Relaxed point defects in GeGa2Se2Br2 (R-3m)

Each is one defect in a periodic cell, named by the atoms that it adds and removes. Nearby atoms may have rearranged, and its site needn't be the most stable one. Unless it was free, the lattice is the bulk crystal's, which may come from another functional.

One Ga vacancy (Br14Ga13Ge7Se14, charge -1), relaxed in r2SCAN+rVV10:
48
Lattice="-9.5739 3.3165 0 -1.9148 9.9495 0 -1.9148 -1.1055 -14.5312" pbc="T T T"
Ge -7.659 2.219 -14.514
Ge -3.827 2.203 -14.519
Ge -9.557 5.534 -14.514
Ge -5.748 5.544 -14.516
Ge -11.489 8.845 -14.515
Ge -7.656 8.827 -14.513
Ge -3.844 8.838 -14.514
Br -5.74 1.087 -12.831
Br -11.495 4.402 -12.824
Br -7.647 4.426 -12.816
Br -3.843 4.414 -12.827
Br -9.574 7.746 -12.809
Br -5.743 7.736 -12.797
Br -11.511 11.055 -12.825
Se -7.655 2.227 -9.745
Se -3.842 2.187 -9.602
Se -9.532 5.527 -9.586
Se -11.513 8.869 -9.599
Se -5.73 5.735 -9.07
Se -7.498 8.739 -9.088
Se -3.993 8.768 -9.115
Ga -5.824 1.147 -8.459
Ga -11.42 11.094 -8.462
Ga -1.879 1.157 -8.436
Ga -7.656 4.337 -8.443
Ga -3.801 4.352 -8.422
Ga -9.653 7.743 -8.43
Ga -5.749 7.731 -7.225
Ga -11.413 11.043 -6.053
Ga -7.686 11.103 -6.053
Ga -1.901 1.174 -6.036
Ga -7.707 4.359 -6.042
Ga -3.749 4.391 -6.017
Ga -9.641 7.695 -6.024
Se -7.49 6.704 -5.369
Se -3.994 6.747 -5.372
Se -5.743 9.743 -5.387
Se -9.612 3.294 -4.874
Se -5.735 3.331 -4.896
Se -9.557 9.914 -4.876
Se -1.918 3.295 -4.748
Br -1.926 1.099 -1.681
Br -7.653 4.444 -1.675
Br -3.832 4.443 -1.668
Br -9.548 7.739 -1.673
Br -5.745 7.741 -1.702
Br -1.915 7.732 -1.688
Br -7.645 11.062 -1.672

One Ga vacancy (Br14Ga13Ge7Se14, charge -3), relaxed in r2SCAN+rVV10:
48
Lattice="-9.5739 3.3165 0 -1.9148 9.9495 0 -1.9148 -1.1055 -14.5312" pbc="T T T"
Ge -7.661 2.21 -14.51
Ge -3.828 2.213 -14.502
Ge -9.569 5.533 -14.515
Ge -5.751 5.538 -14.504
Ge -11.49 8.843 -14.504
Ge -7.65 8.834 -14.507
Ge -3.83 8.838 -14.503
Br -5.744 1.088 -12.82
Br -11.486 4.414 -12.814
Br -7.658 4.426 -12.817
Br -3.844 4.412 -12.811
Br -9.58 7.731 -12.813
Br -5.75 7.735 -12.797
Br -11.503 11.048 -12.81
Se -7.665 2.211 -9.639
Se -3.803 2.167 -9.587
Se -9.533 5.574 -9.563
Se -11.536 8.839 -9.568
Se -5.738 5.515 -9.46
Se -7.663 8.859 -9.472
Se -3.827 8.86 -9.453
Ga -5.781 1.088 -8.474
Ga -7.618 4.393 -8.465
Ga -3.885 4.366 -8.452
Ga -11.494 11.085 -8.474
Ga -1.856 1.094 -8.45
Ga -9.576 7.806 -8.449
Ga -5.747 7.735 -7.214
Ga -1.941 1.128 -6.024
Ga -7.72 4.427 -6.036
Ga -3.794 4.434 -6.026
Ga -9.562 7.698 -6.021
Ga -11.481 10.981 -6.047
Ga -7.608 11.101 -6.045
Se -7.671 6.603 -5.01
Se -3.833 6.621 -5.035
Se -5.744 9.962 -5.03
Se -9.611 3.252 -4.918
Se -1.911 3.317 -4.857
Se -5.771 3.351 -4.914
Se -9.525 9.941 -4.92
Br -1.914 1.105 -1.665
Br -7.658 4.429 -1.673
Br -3.829 4.437 -1.661
Br -9.56 7.748 -1.67
Br -5.734 7.741 -1.687
Br -1.909 7.745 -1.671
Br -7.645 11.064 -1.666

One Ga vacancy (Br14Ga13Ge7Se14, charge -2, atomic moments summing to 0.7 μB), relaxed in r2SCAN+rVV10:
48
Lattice="-9.5739 3.3165 0 -1.9148 9.9495 0 -1.9148 -1.1055 -14.5312" pbc="T T T"
Ge -7.66 2.216 -14.507
Ge -3.827 2.207 -14.507
Ge -9.562 5.535 -14.508
Ge -5.749 5.541 -14.506
Ge -11.489 8.844 -14.506
Ge -7.652 8.829 -14.508
Ge -3.838 8.837 -14.508
Br -5.742 1.086 -12.823
Br -11.489 4.408 -12.815
Br -7.649 4.427 -12.809
Br -3.843 4.413 -12.815
Br -9.577 7.741 -12.805
Br -5.746 7.736 -12.79
Br -11.51 11.052 -12.815
Se -7.662 2.212 -9.717
Se -3.821 2.174 -9.606
Se -9.528 5.557 -9.591
Se -11.523 8.857 -9.599
Se -5.735 5.624 -9.23
Se -7.57 8.785 -9.237
Se -3.92 8.822 -9.25
Ga -5.808 1.125 -8.474
Ga -7.648 4.351 -8.46
Ga -11.448 11.09 -8.472
Ga -1.859 1.149 -8.443
Ga -3.829 4.347 -8.438
Ga -9.631 7.771 -8.434
Ga -5.742 7.734 -7.228
Ga -11.43 11.014 -6.053
Ga -7.661 11.122 -6.056
Ga -1.919 1.165 -6.031
Ga -7.72 4.378 -6.046
Ga -3.765 4.388 -6.023
Ga -9.614 7.7 -6.018
Se -5.752 9.852 -5.254
Se -7.572 6.652 -5.229
Se -3.915 6.677 -5.249
Se -9.617 3.275 -4.893
Se -5.758 3.346 -4.89
Se -9.538 9.931 -4.886
Se -1.912 3.307 -4.778
Br -1.922 1.102 -1.674
Br -7.656 4.438 -1.671
Br -3.831 4.44 -1.662
Br -9.552 7.742 -1.668
Br -5.74 7.74 -1.694
Br -1.911 7.737 -1.679
Br -7.646 11.064 -1.666

One Ge vacancy (Br14Ga14Ge6Se14, charge -2), relaxed in r2SCAN+rVV10:
48
Lattice="-9.5739 3.3165 0 -1.9148 9.9495 0 -1.9148 -1.1055 -14.5312" pbc="T T T"
Ge -9.639 5.453 -14.484
Ge -7.552 8.824 -14.481
Ge -11.516 8.94 -14.486
Br -11.496 4.419 -12.931
Br -5.743 7.742 -12.914
Br -11.503 11.055 -12.931
Br -5.677 1.077 -12.793
Br -7.722 4.355 -12.794
Br -3.852 4.504 -12.797
Br -9.574 7.718 -12.758
Se -7.657 2.211 -9.611
Se -3.822 2.219 -9.599
Se -9.568 5.529 -9.609
Se -5.743 5.534 -9.601
Se -11.484 8.855 -9.603
Se -7.654 8.851 -9.605
Se -3.826 8.854 -9.624
Ga -5.745 1.105 -8.482
Ga -1.911 1.103 -8.482
Ga -7.663 4.415 -8.482
Ga -3.829 4.427 -8.48
Ga -9.575 7.737 -8.484
Ga -5.744 7.745 -8.485
Ga -11.496 11.061 -8.483
Ga -1.91 1.102 -6.05
Ga -7.658 4.419 -6.051
Ga -3.83 4.423 -6.052
Ga -9.571 7.737 -6.056
Ga -5.742 7.745 -6.054
Ga -11.49 11.058 -6.051
Ga -7.658 11.056 -6.054
Se -9.577 3.31 -4.915
Se -5.751 3.309 -4.931
Se -1.918 3.31 -4.935
Se -7.662 6.629 -4.932
Se -3.835 6.631 -4.93
Se -9.578 9.943 -4.933
Se -5.749 9.948 -4.925
Br -3.829 4.443 -1.782
Br -9.552 7.658 -1.74
Br -5.681 7.808 -1.747
Br -7.727 11.084 -1.747
Br -1.9 1.108 -1.608
Br -7.656 4.422 -1.63
Br -1.906 7.744 -1.609
Ge -1.887 3.224 -0.05
Ge -5.85 3.339 -0.063
Ge -3.763 6.711 -0.055

One Ge vacancy (Br14Ga14Ge6Se14, charge -4), relaxed in r2SCAN+rVV10:
48
Lattice="-9.5739 3.3165 0 -1.9148 9.9495 0 -1.9148 -1.1055 -14.5312" pbc="T T T"
Ge -9.616 5.431 -14.504
Ge -7.576 8.821 -14.477
Ge -11.537 8.963 -14.497
Br -11.454 4.322 -12.996
Br -5.774 7.747 -12.887
Br -11.487 11.044 -12.928
Br -5.695 1.061 -12.802
Br -7.702 4.347 -12.78
Br -3.851 4.539 -12.839
Br -9.603 7.705 -12.799
Se -3.43 2.46 -10.047
Se -7.526 2.274 -9.57
Se -5.652 5.551 -9.603
Se -7.587 8.863 -9.602
Se -11.352 8.958 -9.552
Se -9.436 5.617 -9.492
Se -3.707 8.855 -9.513
Ga -1.919 1.208 -8.587
Ga -3.71 4.382 -8.585
Ga -7.557 4.431 -8.453
Ga -5.704 7.765 -8.493
Ga -5.26 1.246 -8.427
Ga -9.466 7.866 -8.389
Ga -11.25 11.105 -8.362
Ga -2.152 1.066 -6.173
Ga -3.935 4.299 -6.152
Ga -5.849 7.727 -6.084
Ga -8.142 10.917 -6.107
Ga -7.697 4.405 -6.043
Ga -9.695 7.784 -5.957
Ga -11.483 10.951 -5.95
Se -2.051 3.213 -4.98
Se -9.694 3.307 -5.032
Se -3.967 6.545 -5.045
Se -5.873 9.885 -4.972
Se -5.814 3.303 -4.935
Se -7.758 6.617 -4.929
Se -9.972 9.7 -4.488
Br -5.697 7.812 -1.759
Br -7.628 4.413 -1.651
Br -3.8 4.454 -1.739
Br -9.552 7.617 -1.699
Br -7.71 11.099 -1.735
Br -1.918 1.115 -1.61
Br -1.947 7.838 -1.541
Ge -5.826 3.338 -0.059
Ge -1.867 3.2 -0.041
Ge -3.791 6.729 -0.034

One Se vacancy (Br14Ga14Ge7Se13, charge -2), loosely relaxed in r2SCAN+rVV10:
48
Lattice="-9.5739 3.3165 0 -1.9148 9.9495 0 -1.9148 -1.1055 -14.5312" pbc="T T T"
Ge -7.668 2.198 -14.482
Ge -3.84 2.193 -14.48
Ge -9.568 5.517 -14.489
Ge -5.735 5.516 -14.495
Ge -11.497 8.828 -14.485
Ge -7.67 8.843 -14.486
Ge -3.83 8.827 -14.501
Br -5.763 1.088 -12.787
Br -11.487 4.382 -12.8
Br -7.67 4.392 -12.814
Br -3.831 4.402 -12.797
Br -9.59 7.733 -12.798
Br -5.735 7.722 -12.792
Br -11.514 11.055 -12.792
Se -3.605 2.07 -9.57
Se -5.67 5.347 -9.612
Se -9.432 5.643 -9.637
Se -7.461 8.831 -9.554
Se -7.736 2.174 -9.465
Se -11.5 9.053 -9.501
Ga -1.556 0.817 -8.601
Ga -2.865 8.272 -8.58
Ga -5.676 1.131 -8.548
Ga -3.682 4.346 -8.522
Ga -7.614 4.385 -8.484
Ga -5.349 7.596 -8.549
Ga -9.507 7.858 -8.537
Ga -11.694 11.165 -6.238
Ga -1.886 1.094 -6.145
Ga -3.827 4.435 -6.089
Ga -5.813 7.66 -6.12
Ga -9.591 7.756 -6.114
Ga -7.638 11.071 -6.129
Ga -7.714 4.449 -6.044
Se -9.685 10.036 -5.142
Se -5.758 3.316 -4.962
Se -1.925 3.313 -4.967
Se -5.755 9.921 -4.977
Se -9.589 3.333 -4.861
Se -7.748 6.648 -4.872
Se -3.871 6.591 -4.889
Br -1.928 1.111 -1.655
Br -1.916 7.723 -1.663
Br -7.658 11.03 -1.663
Br -7.648 4.424 -1.65
Br -3.826 4.409 -1.642
Br -9.588 7.741 -1.646
Br -5.742 7.731 -1.647

One Se vacancy (Br14Ga14Ge7Se13, charge -1, atomic moments summing to 0.6 μB), relaxed in r2SCAN+rVV10:
48
Lattice="-9.5739 3.3165 0 -1.9148 9.9495 0 -1.9148 -1.1055 -14.5312" pbc="T T T"
Ge -7.662 2.202 -14.495
Ge -3.832 2.195 -14.497
Ge -9.569 5.519 -14.501
Ge -5.737 5.519 -14.497
Ge -11.492 8.826 -14.504
Ge -7.666 8.841 -14.496
Ge -3.831 8.833 -14.513
Br -5.757 1.094 -12.801
Br -11.485 4.387 -12.807
Br -7.667 4.402 -12.817
Br -3.83 4.398 -12.809
Br -9.584 7.732 -12.805
Br -5.731 7.729 -12.798
Br -11.511 11.047 -12.815
Se -3.686 2.063 -9.551
Se -5.691 5.408 -9.617
Se -9.543 5.598 -9.609
Se -7.522 8.829 -9.559
Se -7.783 2.198 -9.518
Se -11.555 9.05 -9.537
Ga -5.379 7.686 -8.561
Ga -12.129 11.479 -8.552
Ga -1.678 0.816 -8.528
Ga -5.744 1.105 -8.519
Ga -7.651 4.419 -8.498
Ga -3.746 4.353 -8.514
Ga -9.568 7.853 -8.53
Ga -11.609 11.126 -6.154
Ga -1.871 1.066 -6.08
Ga -7.692 4.437 -6.065
Ga -3.825 4.419 -6.086
Ga -5.712 7.708 -6.101
Ga -9.589 7.772 -6.113
Ga -7.662 11.064 -6.102
Se -5.757 3.315 -4.962
Se -1.909 3.3 -4.982
Se -7.687 6.669 -4.973
Se -5.75 9.934 -4.966
Se -9.649 10.002 -5.046
Se -9.562 3.326 -4.856
Se -3.84 6.588 -4.887
Br -1.926 1.106 -1.67
Br -7.646 4.429 -1.666
Br -3.822 4.414 -1.651
Br -9.578 7.732 -1.671
Br -5.74 7.735 -1.659
Br -1.912 7.726 -1.668
Br -7.655 11.039 -1.669

One Br vacancy (Br13Ga14Ge7Se14, charge +1), loosely relaxed in r2SCAN+rVV10:
48
Lattice="-9.5739 3.3165 0 -1.9148 9.9495 0 -1.9148 -1.1055 -14.5312" pbc="T T T"
Ge -3.812 2.227 -14.516
Ge -9.583 5.543 -14.528
Ge -11.484 8.83 -14.515
Ge -7.652 2.204 -14.306
Br -11.543 4.429 -12.901
Br -3.834 4.486 -12.895
Br -9.521 7.702 -12.906
Br -5.745 1.036 -12.842
Br -7.61 4.407 -12.821
Br -11.509 11.095 -12.829
Se -7.658 2.218 -9.616
Se -3.83 2.219 -9.62
Se -9.567 5.529 -9.608
Se -5.737 5.542 -9.622
Se -11.485 8.847 -9.615
Se -3.835 8.85 -9.624
Se -7.654 8.852 -9.612
Ga -5.747 1.111 -8.488
Ga -1.921 1.106 -8.495
Ga -7.652 4.422 -8.489
Ga -3.834 4.423 -8.49
Ga -9.576 7.74 -8.487
Ga -5.749 7.741 -8.484
Ga -11.495 11.056 -8.495
Ga -1.914 1.11 -6.069
Ga -7.653 4.418 -6.06
Ga -3.831 4.424 -6.063
Ga -9.57 7.743 -6.058
Ga -5.75 7.737 -6.06
Ga -11.482 11.055 -6.069
Ga -7.653 11.057 -6.059
Se -9.581 3.31 -4.948
Se -5.745 3.31 -4.922
Se -1.921 3.317 -4.939
Se -7.668 6.621 -4.933
Se -3.832 6.634 -4.949
Se -5.741 9.943 -4.942
Se -9.572 9.95 -4.931
Br -1.892 1.172 -1.758
Br -5.795 7.718 -1.77
Br -9.56 7.75 -1.656
Br -1.875 7.721 -1.741
Br -7.878 4.234 -1.565
Br -3.887 4.735 -1.57
Br -7.382 10.941 -1.582
Ge -5.646 9.889 -0.089
Ge -2.005 9.898 -0.07
Ge -3.84 6.731 -0.05

One Br vacancy (Br13Ga14Ge7Se14, charge -1), relaxed in r2SCAN+rVV10:
48
Lattice="-9.5739 3.3165 0 -1.9148 9.9495 0 -1.9148 -1.1055 -14.5312" pbc="T T T"
Ge -3.897 2.339 -14.406
Ge -9.647 5.408 -14.396
Ge -11.34 8.83 -14.399
Br -5.668 1.109 -12.812
Br -11.493 4.393 -12.782
Br -3.815 4.389 -12.784
Br -7.703 4.484 -12.823
Br -9.547 7.75 -12.774
Br -11.56 10.964 -12.81
Se -7.654 2.221 -9.627
Se -3.824 2.22 -9.605
Se -9.571 5.533 -9.602
Se -5.737 5.547 -9.626
Se -3.835 8.848 -9.631
Se -11.483 8.851 -9.604
Se -7.648 8.851 -9.616
Ga -5.749 1.11 -8.492
Ga -1.919 1.098 -8.491
Ga -7.655 4.421 -8.497
Ga -3.835 4.426 -8.489
Ga -9.574 7.739 -8.487
Ga -5.747 7.742 -8.486
Ga -11.492 11.063 -8.501
Ga -1.909 1.099 -6.067
Ga -7.65 4.428 -6.071
Ga -3.824 4.425 -6.068
Ga -9.566 7.743 -6.062
Ga -5.744 7.743 -6.062
Ga -11.486 11.06 -6.078
Ga -7.662 11.054 -6.065
Se -9.57 3.31 -4.945
Se -5.745 3.312 -4.95
Se -1.916 3.306 -4.949
Se -7.661 6.629 -4.935
Se -3.832 6.63 -4.945
Se -9.587 9.946 -4.941
Se -5.751 9.945 -4.937
Br -1.889 1.038 -1.786
Br -3.833 4.312 -1.69
Br -7.565 4.513 -1.708
Br -9.57 7.75 -1.702
Br -1.974 7.748 -1.734
Br -5.674 7.753 -1.728
Br -7.775 11.119 -1.728
Ge -5.752 3.308 -0.155
Ge -3.851 7.128 0
Ge -2.281 9.731 -0.039
Ge -5.333 9.768 -0.041

One interstitial Ga atom (Br14Ga15Ge7Se14, charge +1), relaxed in r2SCAN+rVV10:
50
Lattice="-9.5739 3.3165 0 -1.9148 9.9495 0 -1.9148 -1.1055 -14.5312" pbc="T T T"
Br -5.76 1.088 -12.906
Br -7.655 4.32 -12.919
Br -11.467 4.417 -12.914
Br -3.847 4.442 -12.91
Br -9.681 7.794 -12.922
Br -5.664 7.807 -12.919
Br -11.492 11.052 -12.931
Ga -7.67 6.642 -11.286
Se -7.659 2.219 -9.594
Se -3.826 2.219 -9.576
Se -11.467 8.847 -9.581
Se -3.821 8.833 -9.585
Se -9.598 5.506 -9.475
Se -5.704 5.511 -9.495
Se -7.64 8.884 -9.469
Ga -1.984 1.048 -8.408
Ga -5.748 1.191 -8.405
Ga -7.653 4.375 -8.397
Ga -3.757 4.391 -8.407
Ga -5.698 7.745 -8.392
Ga -9.601 7.757 -8.388
Ga -11.48 11.052 -8.447
Ga -1.924 1.098 -5.989
Ga -7.652 4.412 -5.983
Ga -3.811 4.41 -5.986
Ga -9.57 7.733 -5.977
Ga -5.738 7.739 -5.981
Ga -11.481 11.052 -6.025
Ga -7.649 11.066 -5.985
Se -9.582 3.301 -4.895
Se -5.738 3.319 -4.869
Se -1.906 3.297 -4.866
Se -7.658 6.621 -4.886
Se -3.821 6.625 -4.898
Se -9.573 9.95 -4.893
Se -5.753 9.939 -4.868
Br -7.633 4.467 -1.78
Br -9.564 7.719 -1.752
Br -5.739 7.756 -1.796
Br -1.948 7.751 -1.791
Br -7.651 11.037 -1.775
Br -1.936 1.124 -1.746
Br -3.801 4.456 -1.745
Ge -7.68 6.631 -0.157
Ge -3.807 6.626 -0.156
Ge -5.737 9.979 -0.151
Ge -5.726 3.266 -0.082
Ge -9.528 3.357 -0.098
Ge -9.628 9.969 -0.099
Ge -1.91 3.321 -0.006

One interstitial Ga atom (Br14Ga15Ge7Se14, charge +3), relaxed in r2SCAN+rVV10:
50
Lattice="-9.5739 3.3165 0 -1.9148 9.9495 0 -1.9148 -1.1055 -14.5312" pbc="T T T"
Br -5.739 1.094 -12.913
Br -11.447 4.423 -12.897
Br -3.824 4.445 -12.913
Br -11.472 11.064 -12.891
Br -7.63 4.472 -12.695
Br -9.534 7.697 -12.722
Br -5.793 7.746 -12.723
Ga -7.647 6.637 -11.27
Se -3.832 2.213 -9.685
Se -7.685 2.238 -9.629
Se -3.844 8.81 -9.643
Se -11.456 8.853 -9.644
Se -9.505 5.567 -9.506
Se -5.833 5.571 -9.51
Se -7.653 8.749 -9.524
Ga -1.989 1.041 -8.522
Ga -5.759 1.183 -8.532
Ga -3.757 4.391 -8.537
Ga -11.5 11.047 -8.477
Ga -7.679 4.355 -8.366
Ga -9.633 7.774 -8.374
Ga -5.688 7.766 -8.364
Ga -1.896 1.107 -6.063
Ga -3.86 4.446 -6.079
Ga -7.655 11 -6.076
Ga -7.693 4.405 -5.954
Ga -5.736 7.731 -5.953
Ga -9.582 7.75 -5.964
Ga -11.496 11.046 -6.05
Se -5.739 3.278 -4.989
Se -1.958 3.306 -4.968
Se -9.621 3.29 -4.904
Se -7.676 6.621 -4.889
Se -3.824 6.601 -4.909
Se -9.568 9.967 -4.918
Se -5.742 9.963 -4.935
Br -5.726 7.754 -1.793
Br -1.91 1.092 -1.732
Br -7.749 4.396 -1.693
Br -3.809 4.464 -1.727
Br -1.818 7.684 -1.68
Br -9.512 7.755 -1.722
Br -7.617 11.189 -1.705
Ge -5.708 9.993 -0.165
Ge -7.674 6.644 -0.141
Ge -3.807 6.605 -0.142
Ge -5.706 3.275 -0.024
Ge -1.896 3.325 -0.024
Ge -9.535 3.367 -0.003
Ge -9.605 9.968 -0.017

One interstitial Ga atom (Br14Ga15Ge7Se14, charge -1), loosely relaxed in r2SCAN+rVV10:
50
Lattice="-9.5739 3.3165 0 -1.9148 9.9495 0 -1.9148 -1.1055 -14.5312" pbc="T T T"
Ge -3.723 2.003 -14.298
Ge -7.667 2.237 -14.29
Ge -4.507 5.239 -14.33
Ga -6.666 6.236 -13.673
Br -9.848 7.759 -13.287
Br -11.545 10.894 -12.968
Br -11.414 4.241 -12.909
Br -5.859 0.962 -12.806
Br -3.907 3.952 -12.293
Br -7.589 4.361 -12.247
Br -5.774 7.939 -12.247
Se -7.72 2.192 -9.596
Se -9.628 5.577 -9.592
Se -11.544 8.86 -9.595
Se -3.887 2.167 -9.518
Se -5.763 5.545 -9.532
Se -7.741 8.856 -9.538
Se -3.837 8.869 -9.536
Ga -7.72 4.418 -8.501
Ga -5.79 7.76 -8.454
Ga -5.841 1.099 -8.428
Ga -1.932 1.124 -8.442
Ga -3.864 4.406 -8.448
Ga -9.665 7.757 -8.428
Ga -11.525 11.041 -8.423
Ga -7.727 4.432 -6.094
Ga -5.805 7.773 -6.051
Ga -1.925 1.161 -6.049
Ga -3.872 4.431 -6.042
Ga -9.653 7.77 -6.01
Ga -11.524 11.051 -5.999
Ga -7.733 11.083 -6.026
Se -7.734 6.622 -4.968
Se -5.774 10.004 -4.977
Se -9.621 3.337 -4.936
Se -1.988 3.334 -4.877
Se -5.819 3.351 -4.938
Se -3.916 6.634 -4.931
Se -9.614 9.956 -4.846
Br -6.346 8.199 -2.265
Br -2.197 7.929 -2.232
Br -9.84 7.583 -1.846
Br -1.858 1.162 -1.749
Br -7.759 4.2 -1.721
Br -7.247 11.561 -1.736
Br -3.793 4.734 -1.339
Ge -9.895 9.934 -0.895
Ge -5.797 9.867 -0.34
Ge -7.031 6.905 -0.132
Ge -11.423 13.221 -0.129

One interstitial Ga atom (Br14Ga15Ge7Se14, charge -3), loosely relaxed in r2SCAN+rVV10:
50
Lattice="-9.5739 3.3165 0 -1.9148 9.9495 0 -1.9148 -1.1055 -14.5312" pbc="T T T"
Ge -4.941 4.899 -14.475
Ge -7.116 1.809 -14.106
Ga -7.263 5.743 -14.026
Ge -6.534 8.133 -14.033
Br -10.564 7.728 -13.155
Br -2.024 0.832 -12.665
Br -7.642 9.936 -12.651
Br -11.064 11.235 -12.736
Br -4.651 3.488 -12.493
Br -4.991 7.304 -12.233
Br -7.949 4.817 -11.953
Se -11.607 8.903 -9.656
Se -7.707 2.241 -9.625
Se -3.889 2.228 -9.592
Se -9.742 5.602 -9.456
Se -5.809 5.584 -9.46
Se -7.754 8.835 -9.47
Se -3.943 8.97 -9.523
Ga -5.814 1.152 -8.474
Ga -7.765 4.437 -8.486
Ga -3.889 4.43 -8.462
Ga -11.584 11.114 -8.54
Ga -9.751 7.818 -8.425
Ga -5.803 7.794 -8.367
Ga -2.053 1.175 -8.342
Ga -7.779 4.447 -6.094
Ga -3.9 4.471 -6.057
Ga -11.621 11.147 -6.142
Ga -7.707 11.165 -6.08
Ga -2.052 1.213 -5.953
Ga -9.751 7.839 -6.036
Ga -5.865 7.826 -5.971
Se -9.68 10.113 -5.052
Se -9.683 3.361 -4.965
Se -7.842 6.66 -5.011
Se -3.92 6.679 -4.972
Se -5.838 3.396 -4.937
Se -2.039 3.415 -4.837
Se -5.879 10.039 -4.842
Br -6.256 7.839 -2.385
Br -2.555 8.12 -2.183
Br -9.719 8.698 -2.24
Br -1.316 1.708 -2
Br -3.584 4.481 -1.771
Br -7.241 4.27 -1.712
Br -7.206 11.196 -1.384
Ge -7.411 6.481 -0.69
Ge -10.266 10.423 -0.497
Ge -0.427 0.154 -0.287
Ge -9.886 7.062 -0.001

One interstitial Ga atom (Br14Ga15Ge7Se14, charge +2, atomic moments summing to 0.7 μB), relaxed in r2SCAN+rVV10:
50
Lattice="-9.5739 3.3165 0 -1.9148 9.9495 0 -1.9148 -1.1055 -14.5312" pbc="T T T"
Br -5.753 1.093 -12.914
Br -11.463 4.424 -12.913
Br -3.841 4.444 -12.921
Br -9.62 7.757 -12.852
Br -11.487 11.057 -12.922
Br -7.65 4.386 -12.844
Br -5.718 7.781 -12.848
Ga -7.658 6.643 -11.293
Se -7.667 2.227 -9.596
Se -3.826 2.217 -9.611
Se -11.46 8.846 -9.602
Se -3.831 8.824 -9.605
Se -9.553 5.534 -9.479
Se -5.759 5.536 -9.488
Se -7.644 8.825 -9.479
Ga -1.98 1.047 -8.453
Ga -5.748 1.183 -8.452
Ga -3.756 4.393 -8.457
Ga -11.489 11.047 -8.457
Ga -7.663 4.367 -8.378
Ga -9.614 7.765 -8.376
Ga -5.69 7.754 -8.372
Ga -1.907 1.097 -6.013
Ga -7.668 4.405 -5.961
Ga -3.83 4.43 -6.016
Ga -9.575 7.743 -5.962
Ga -5.732 7.731 -5.957
Ga -11.486 11.049 -6.031
Ga -7.65 11.027 -6.014
Se -9.595 3.292 -4.891
Se -5.735 3.296 -4.919
Se -1.928 3.298 -4.909
Se -7.666 6.618 -4.886
Se -3.815 6.616 -4.89
Se -5.744 9.946 -4.89
Se -9.573 9.957 -4.894
Br -1.919 1.111 -1.75
Br -7.684 4.432 -1.753
Br -9.55 7.74 -1.752
Br -1.889 7.732 -1.752
Br -5.738 7.758 -1.802
Br -7.64 11.104 -1.753
Br -3.814 4.454 -1.749
Ge -7.684 6.638 -0.162
Ge -3.809 6.615 -0.164
Ge -5.726 9.99 -0.164
Ge -5.725 3.277 -0.063
Ge -9.541 3.359 -0.065
Ge -9.613 9.969 -0.074
Ge -1.908 3.324 -0.016

One interstitial Ge atom (Br14Ga14Ge8Se14, charge +2), relaxed in r2SCAN+rVV10:
50
Lattice="-9.5739 3.3165 0 -1.9148 9.9495 0 -1.9148 -1.1055 -14.5312" pbc="T T T"
Br -5.752 1.09 -12.899
Br -11.465 4.409 -12.908
Br -3.841 4.441 -12.904
Br -11.491 11.047 -12.9
Br -7.654 4.393 -12.791
Br -9.615 7.748 -12.805
Br -5.716 7.78 -12.793
Ge -7.652 6.64 -11.25
Se -3.827 2.217 -9.661
Se -7.673 2.231 -9.626
Se -11.463 8.848 -9.618
Se -3.831 8.83 -9.622
Se -9.575 5.528 -9.527
Se -5.735 5.528 -9.527
Se -7.642 8.851 -9.511
Ga -2.009 1.042 -8.465
Ga -5.752 1.221 -8.466
Ga -3.731 4.37 -8.461
Ga -11.489 11.053 -8.473
Ga -7.665 4.374 -8.403
Ga -9.611 7.763 -8.396
Ga -5.693 7.751 -8.393
Ga -1.904 1.103 -6.033
Ga -7.663 4.406 -5.992
Ga -3.828 4.427 -6.029
Ga -9.573 7.746 -5.984
Ga -5.733 7.734 -5.983
Ga -7.657 11.041 -6.036
Ga -11.48 11.054 -6.048
Se -9.592 3.298 -4.905
Se -5.735 3.301 -4.923
Se -1.925 3.299 -4.916
Se -7.663 6.619 -4.903
Se -3.813 6.623 -4.909
Se -9.571 9.961 -4.903
Se -5.748 9.954 -4.916
Br -5.738 7.759 -1.782
Br -1.928 1.104 -1.727
Br -7.693 4.432 -1.725
Br -3.819 4.463 -1.717
Br -9.546 7.731 -1.733
Br -1.891 7.692 -1.729
Br -7.628 11.118 -1.715
Ge -9.513 3.371 -0.059
Ge -7.682 6.647 -0.137
Ge -3.819 6.615 -0.122
Ge -9.645 9.966 -0.054
Ge -5.718 9.976 -0.129
Ge -5.715 3.249 -0.039
Ge -1.909 3.318 -0.016

One interstitial Ge atom (Br14Ga14Ge8Se14, charge -2), relaxed in r2SCAN+rVV10:
50
Lattice="-9.5739 3.3165 0 -1.9148 9.9495 0 -1.9148 -1.1055 -14.5312" pbc="T T T"
Ge -9.325 5.569 -14.393
Ge -5.414 5.821 -14.203
Ge -7.734 9.161 -13.936
Ge -11.507 8.962 -13.813
Br -11.501 4.07 -13.129
Br -7.698 4.35 -12.874
Br -5.74 1.246 -12.567
Br -3.783 4.301 -12.632
Br -9.7 7.263 -12.376
Br -5.962 7.569 -12.312
Br -11.427 10.824 -12.132
Se -3.8 2.19 -9.675
Se -7.61 2.22 -9.562
Se -9.537 5.445 -9.554
Se -5.713 5.522 -9.609
Se -7.668 8.843 -9.607
Se -3.82 8.84 -9.581
Se -11.47 8.768 -9.537
Ga -5.691 1.094 -8.491
Ga -1.935 1.092 -8.478
Ga -3.841 4.355 -8.488
Ga -9.543 7.67 -8.48
Ga -5.759 7.736 -8.493
Ga -11.467 11.023 -8.506
Ga -7.594 4.411 -8.443
Ga -1.93 1.146 -6.085
Ga -3.853 4.398 -6.093
Ga -7.572 4.463 -6.05
Ga -9.516 7.728 -6.091
Ga -5.751 7.765 -6.083
Ga -11.462 11.052 -6.113
Ga -7.589 11.066 -6.076
Se -9.549 3.356 -5.088
Se -1.905 3.362 -4.993
Se -3.842 6.619 -5.03
Se -9.526 9.942 -5.024
Se -5.718 3.289 -4.902
Se -7.634 6.658 -4.906
Se -5.714 9.942 -4.911
Br -1.95 7.841 -2.606
Br -1.484 1.499 -2.308
Br -7.387 4.743 -2.109
Br -3.731 4.646 -1.86
Br -7.455 11.227 -1.769
Br -9.611 8.07 -1.669
Br -5.52 7.976 -1.385
Ge -1.965 3.533 -0.6
Ge -6.723 3.081 -0.351
Ge -11.043 11.904 -0.412
Ge -3.276 10.284 -0.064
